Relaxed structures from a DFT study of Al(acac)Cl adsorbed on Al/Co-terminated CoAl(110)

They can include metastable forms and reference structures, such as a clean host or a free molecule. Learned potentials proposed many of the starting structures, and made any amorphous part.

A slab (Al33C5ClCo32H7O2), relaxed in rev-vdW-DF2 with the first 32 atoms held:
80
Lattice="9.8332 0 0 -3.2777 9.2708 0 0 0 25" pbc="T T F"
Al 0 0 6
Co 2.458 0 6
Al 4.917 0 6
Co 7.375 0 6
Co -0.819 2.318 6
Al 1.639 2.318 6
Co 4.097 2.318 6
Al 6.555 2.318 6
Al -1.639 4.635 6
Co 0.819 4.635 6
Al 3.278 4.635 6
Co 5.736 4.635 6
Co -2.458 6.953 6
Al 0 6.953 6
Co 2.458 6.953 6
Al 4.917 6.953 6
Co 0.819 1.159 8.007
Al 3.278 1.159 8.007
Co 5.736 1.159 8.007
Al 8.194 1.159 8.007
Al 0 3.477 8.007
Co 2.458 3.477 8.007
Al 4.917 3.477 8.007
Co 7.375 3.477 8.007
Co -0.819 5.794 8.007
Al 1.639 5.794 8.007
Co 4.097 5.794 8.007
Al 6.555 5.794 8.007
Al -1.639 8.112 8.007
Co 0.819 8.112 8.007
Al 3.278 8.112 8.007
Co 5.736 8.112 8.007
Co 7.361 0.008 10.005
Al 1.633 2.308 9.991
Co 4.097 2.313 9.999
Co 9 2.32 9.99
Co 0.816 4.639 9.988
Al 3.264 4.647 9.998
Co 5.758 4.64 10.029
Al 8.194 4.63 10.043
Co 7.372 6.937 10.021
Al 0.005 6.958 10.008
Co 2.46 6.966 9.991
Al 4.92 6.966 10
Al -3.271 9.261 10.011
Co -0.816 9.262 9.982
Al 4.926 0.006 10.052
Al 6.56 2.316 10.06
Co 0.849 1.159 11.924
Co 2.395 3.47 11.899
Co -0.782 5.815 11.927
Co 4.073 5.838 11.922
Co 5.736 8.096 11.931
Al 4.831 3.495 11.968
Co 0.808 8.088 11.951
Al 3.284 1.119 12.068
Al 8.264 1.116 12.068
Co 5.785 1.217 12.105
Co 7.473 3.438 12.111
Al 0.027 3.461 12.075
Al -1.647 8.117 12.139
Al 1.674 5.804 12.154
Al 3.267 8.12 12.17
Al 6.537 5.788 12.266
O 4.571 3.229 13.823
C 5.553 2.155 13.945
C 6.919 2.72 14.015
C 7.331 4.097 14.058
Al 4.541 5.067 14.134
O 6.401 5.185 14.117
H 7.64 2.036 14.482
H -0.826 5.396 14.544
H 4.169 0.816 14.939
H -0.525 3.661 14.862
C -1.288 4.454 14.887
C 5.171 1.241 15.093
H 5.882 0.408 15.185
H -1.608 4.602 15.934
H 5.167 1.815 16.038
Cl 3.708 5.584 16.019

A slab (Al33C5ClCo32H7O2), relaxed in rev-vdW-DF2 with the first 32 atoms held:
80
Lattice="9.8332 0 0 -3.2777 9.2708 0 0 0 25" pbc="T T F"
Al 0 0 6
Co 2.458 0 6
Al 4.917 0 6
Co 7.375 0 6
Co -0.819 2.318 6
Al 1.639 2.318 6
Co 4.097 2.318 6
Al 6.555 2.318 6
Al -1.639 4.635 6
Co 0.819 4.635 6
Al 3.278 4.635 6
Co 5.736 4.635 6
Co -2.458 6.953 6
Al 0 6.953 6
Co 2.458 6.953 6
Al 4.917 6.953 6
Co 0.819 1.159 8.007
Al 3.278 1.159 8.007
Co 5.736 1.159 8.007
Al 8.194 1.159 8.007
Al 0 3.477 8.007
Co 2.458 3.477 8.007
Al 4.917 3.477 8.007
Co 7.375 3.477 8.007
Co -0.819 5.794 8.007
Al 1.639 5.794 8.007
Co 4.097 5.794 8.007
Al 6.555 5.794 8.007
Al -1.639 8.112 8.007
Co 0.819 8.112 8.007
Al 3.278 8.112 8.007
Co 5.736 8.112 8.007
Co 2.455 0.003 9.988
Al 4.903 0.012 9.998
Co 7.397 0.005 10.03
Al 1.644 2.322 10.008
Co 4.099 2.33 9.991
Al 6.559 2.331 10.001
Co 9.011 2.302 10.021
Al -1.632 4.626 10.011
Co 0.823 4.626 9.982
Co 5.722 4.643 10.005
Al -0.006 6.944 9.991
Co 2.459 6.949 9.999
Co 7.361 6.956 9.99
Al 6.556 9.266 10.043
Al 3.288 4.641 10.052
Al 4.921 6.951 10.06
Co 0.857 1.18 11.928
Co 5.712 1.202 11.922
Co 7.375 3.461 11.931
Co -0.789 5.794 11.924
Co 0.756 8.105 11.899
Co 2.447 3.453 11.951
Al 3.192 8.131 11.968
Al -0.008 3.482 12.139
Al 1.645 5.754 12.068
Al 6.626 5.752 12.068
Co 4.147 5.852 12.105
Al -1.612 8.096 12.075
Co 5.834 8.074 12.111
Al 3.314 1.168 12.154
Al 4.907 3.485 12.17
Al 8.175 1.153 12.266
O 2.934 7.864 13.823
C 3.917 6.79 13.946
C 5.282 7.357 14.015
Al 6.18 0.431 14.133
O 8.04 0.551 14.116
C 5.693 8.734 14.058
H 0.813 0.763 14.544
H 6.005 6.674 14.481
H 2.536 5.448 14.941
H -2.165 8.3 14.869
C -2.928 9.094 14.888
C 3.536 5.876 15.093
H 4.25 5.045 15.188
H -3.25 9.245 15.934
Cl 5.346 0.949 16.018
H 3.531 6.451 16.038

A slab (Al33C5ClCo32H7O2), relaxed in rev-vdW-DF2 with the first 32 atoms held:
80
Lattice="9.8332 0 0 -3.2777 9.2708 0 0 0 25" pbc="T T F"
Al 0 0 6
Co 2.458 0 6
Al 4.917 0 6
Co 7.375 0 6
Co -0.819 2.318 6
Al 1.639 2.318 6
Co 4.097 2.318 6
Al 6.555 2.318 6
Al -1.639 4.635 6
Co 0.819 4.635 6
Al 3.278 4.635 6
Co 5.736 4.635 6
Co -2.458 6.953 6
Al 0 6.953 6
Co 2.458 6.953 6
Al 4.917 6.953 6
Co 0.819 1.159 8.007
Al 3.278 1.159 8.007
Co 5.736 1.159 8.007
Al 8.194 1.159 8.007
Al 0 3.477 8.007
Co 2.458 3.477 8.007
Al 4.917 3.477 8.007
Co 7.375 3.477 8.007
Co -0.819 5.794 8.007
Al 1.639 5.794 8.007
Co 4.097 5.794 8.007
Al 6.555 5.794 8.007
Al -1.639 8.112 8.007
Co 0.819 8.112 8.007
Al 3.278 8.112 8.007
Co 5.736 8.112 8.007
Co 7.363 0.01 10.005
Al 1.624 2.326 9.999
Co 4.102 2.318 9.999
Co 9.003 2.312 9.991
Co 0.815 4.637 9.988
Al 3.285 4.644 9.991
Co 5.746 4.635 9.982
Al 8.192 4.629 10.007
Al 4.928 6.949 10.011
Co -2.444 6.961 10.021
Al 0.005 6.955 10.043
Co 2.452 6.965 9.99
Co -0.816 9.248 10.029
Al 6.545 9.263 10.001
Al 6.554 2.306 10.052
Al 1.642 9.267 10.06
Co 0.771 1.167 11.922
Co 2.444 3.538 11.899
Co -0.827 5.751 11.926
Co 4.108 5.765 11.924
Co 5.751 8.117 11.932
Al 3.232 1.233 11.969
Co 7.394 3.495 11.95
Co 5.698 1.092 12.104
Al 4.957 3.483 12.068
Al 1.663 5.773 12.075
Al 6.548 5.8 12.139
Co 0.888 8.031 12.111
Al 3.342 8.059 12.068
Al 8.184 1.165 12.169
Al 0.004 3.44 12.154
Al -1.64 8.131 12.266
O 3.399 1.564 13.824
C 4.738 0.995 13.946
C 1.381 8.79 14.015
Al 1.655 0.983 14.134
C 0.219 7.943 14.058
O -1.116 8.46 14.117
H -0.45 5.932 14.545
H 2.267 8.337 14.48
H 5.545 2.743 14.942
H 1.284 6.223 14.869
C 0.283 6.68 14.889
C 5.474 1.657 15.094
H 6.493 1.259 15.19
H 0.034 6.935 15.935
H 4.928 1.471 16.038
Cl 0.89 1.598 16.018

A slab (Al33C5ClCo32H7O2), relaxed in rev-vdW-DF2 with the first 32 atoms held:
80
Lattice="9.8332 0 0 -3.2777 9.2708 0 0 0 25" pbc="T T F"
Al 0 0 6
Co 2.458 0 6
Al 4.917 0 6
Co 7.375 0 6
Co -0.819 2.318 6
Al 1.639 2.318 6
Co 4.097 2.318 6
Al 6.555 2.318 6
Al -1.639 4.635 6
Co 0.819 4.635 6
Al 3.278 4.635 6
Co 5.736 4.635 6
Co -2.458 6.953 6
Al 0 6.953 6
Co 2.458 6.953 6
Al 4.917 6.953 6
Co 0.819 1.159 8.007
Al 3.278 1.159 8.007
Co 5.736 1.159 8.007
Al 8.194 1.159 8.007
Al 0 3.477 8.007
Co 2.458 3.477 8.007
Al 4.917 3.477 8.007
Co 7.375 3.477 8.007
Co -0.819 5.794 8.007
Al 1.639 5.794 8.007
Co 4.097 5.794 8.007
Al 6.555 5.794 8.007
Al -1.639 8.112 8.007
Co 0.819 8.112 8.007
Al 3.278 8.112 8.007
Co 5.736 8.112 8.007
Co 2.45 0.005 9.993
Al 4.914 -0.001 10.011
Co 7.374 0.001 9.996
Co -0.813 2.313 9.994
Co 4.085 2.325 10.013
Al 6.56 2.316 10.018
Co 0.83 4.625 10.013
Al 3.268 4.622 10.037
Co 5.732 4.642 9.984
Al 8.193 4.633 10.012
Co -2.458 6.953 9.997
Al -0.005 6.957 10.018
Co 2.464 6.952 9.982
Al 4.925 6.965 10.01
Al 6.553 9.268 10.02
Al 1.641 2.321 10.057
Co 5.725 1.145 11.939
Co 7.393 3.479 11.936
Co -0.832 5.782 11.939
Co 4.094 5.793 11.943
Co 0.814 8.133 11.934
Co 0.798 1.131 11.953
Co 5.736 8.114 11.954
Al 3.274 1.145 12.111
Al 8.175 1.155 12.143
Al -0.014 3.471 12.116
Co 2.467 3.494 12.097
Al 4.968 3.482 12.075
Al 1.623 5.846 12.07
Al 6.536 5.785 12.133
Al -1.638 8.094 12.142
Al 3.274 8.093 12.121
Al 3.804 5.433 14.184
Cl 2.594 3.573 14.581
H 5.882 0.128 15.191
O 2.99 6.726 15.208
O 5.286 5.329 15.264
H -1.998 6.187 15.317
C 5.786 6.386 15.827
C 3.674 7.668 15.78
C 5.05 7.563 16.038
C 2.905 8.899 16.131
C 7.221 6.282 16.23
H 5.554 8.409 16.502
H 1.975 8.621 16.648
H 6.764 0.33 16.74
H 7.376 5.359 16.808
H -2.273 7.151 16.804

A slab (Al33C5ClCo32H7O2), relaxed in rev-vdW-DF2 with the first 32 atoms held:
80
Lattice="9.8332 0 0 -3.2777 9.2708 0 0 0 25" pbc="T T F"
Al 0 0 6
Co 2.458 0 6
Al 4.917 0 6
Co 7.375 0 6
Co -0.819 2.318 6
Al 1.639 2.318 6
Co 4.097 2.318 6
Al 6.555 2.318 6
Al -1.639 4.635 6
Co 0.819 4.635 6
Al 3.278 4.635 6
Co 5.736 4.635 6
Co -2.458 6.953 6
Al 0 6.953 6
Co 2.458 6.953 6
Al 4.917 6.953 6
Co 0.819 1.159 8.007
Al 3.278 1.159 8.007
Co 5.736 1.159 8.007
Al 8.194 1.159 8.007
Al 0 3.477 8.007
Co 2.458 3.477 8.007
Al 4.917 3.477 8.007
Co 7.375 3.477 8.007
Co -0.819 5.794 8.007
Al 1.639 5.794 8.007
Co 4.097 5.794 8.007
Al 6.555 5.794 8.007
Al -1.639 8.112 8.007
Co 0.819 8.112 8.007
Al 3.278 8.112 8.007
Co 5.736 8.112 8.007
Al 4.913 0.005 10.003
Co 7.371 0.002 9.984
Al 1.643 2.305 10.021
Co 4.09 2.322 9.987
Al 6.551 2.319 10.039
Co 9.003 2.333 10.03
Co 0.795 4.63 10.014
Al 3.288 4.646 9.985
Co 5.75 4.63 10.005
Co -2.436 6.943 10.004
Co 2.457 6.963 9.979
Al 4.914 6.961 10.016
Co -0.814 9.263 9.991
Al 6.551 9.267 9.992
Al -1.636 4.641 10.069
Al -0.006 6.944 10.051
Co 0.805 1.092 11.915
Co 5.703 1.125 11.937
Co 2.492 3.521 11.937
Co 4.091 5.786 11.932
Co 5.755 8.137 11.933
Co 0.842 8.152 11.939
Co 7.344 3.506 12.047
Al 1.664 5.811 11.988
Al 6.497 5.854 12.045
Al 8.168 1.132 12.089
Al 0.07 3.386 12.13
Al 4.878 3.455 12.095
Al -1.63 8.117 12.093
Al 3.306 8.107 12.137
Al 3.249 1.197 12.162
Co -0.842 5.745 12.235
H 7.074 3.211 13.791
C -0.977 4.589 13.99
O 0.034 3.603 14.058
Al 1.896 3.875 14.187
C -0.641 5.955 14.322
C 7.556 4.01 14.47
H 6.799 4.773 14.69
H -1.463 6.595 14.655
O 1.681 5.599 14.849
C 0.64 6.363 14.817
H 1.749 8.156 15.173
H -0.032 8.384 15.225
H 7.746 3.404 15.374
C 0.792 7.701 15.466
Cl 2.706 2.773 15.836
H 0.823 7.55 16.559
